Relaxed structures: NaCaBN2

In NaCaBN2, every Na atom was replaced by Li, K or Cs. Each began in the structure of NaCaBN2, and the atoms and the lattice relaxed within its symmetry.

NaCaBN2 (I-4m2), relaxed in LDA (GPAW):
{"group": "I-4m2", "cell": {"a": 4.385, "c": 8.794}, "sites": [["B", "2d", 0, 0.5, 0.75], ["Ca", "2b", 0, 0, 0.5], ["N", "4f", 0, 0.5, 0.5977], ["Na", "2a", 0, 0, 0]]}

LiCaBN2 (I-4m2), unstable to distortion according to a learned potential, relaxed in LDA (GPAW):
{"group": "I-4m2", "cell": {"a": 4.183, "c": 8.853}, "sites": [["B", "2d", 0, 0.5, 0.75], ["Ca", "2b", 0, 0, 0.5], ["Li", "2a", 0, 0, 0], ["N", "4f", 0, 0.5, 0.5989]]}

CsCaBN2 (I-4m2), unstable to distortion according to a learned potential, relaxed in PBEsol (Quantum ESPRESSO):
{"group": "I-4m2", "cell": {"a": 5.05, "c": 9.418}, "sites": [["B", "2d", 0, 0.5, 0.75], ["Ca", "2b", 0, 0, 0.5], ["Cs", "2a", 0, 0, 0], ["N", "4f", 0, 0.5, 0.6064]]}

CsCaBN2 (I-4m2), unstable to distortion according to a learned potential, relaxed in r2SCAN (VASP):
{"group": "I-4m2", "cell": {"a": 5.136, "c": 9.424}, "sites": [["B", "2d", 0, 0.5, 0.75], ["Ca", "2b", 0, 0, 0.5], ["Cs", "2a", 0, 0, 0], ["N", "4f", 0, 0.5, 0.6072]]}

CsCaBN2 (I-4m2), unstable to distortion according to a learned potential, relaxed in LDA (GPAW):
{"group": "I-4m2", "cell": {"a": 4.988, "c": 9.392}, "sites": [["B", "2d", 0, 0.5, 0.75], ["Ca", "2b", 0, 0, 0.5], ["Cs", "2a", 0, 0, 0], ["N", "4f", 0, 0.5, 0.6071]]}
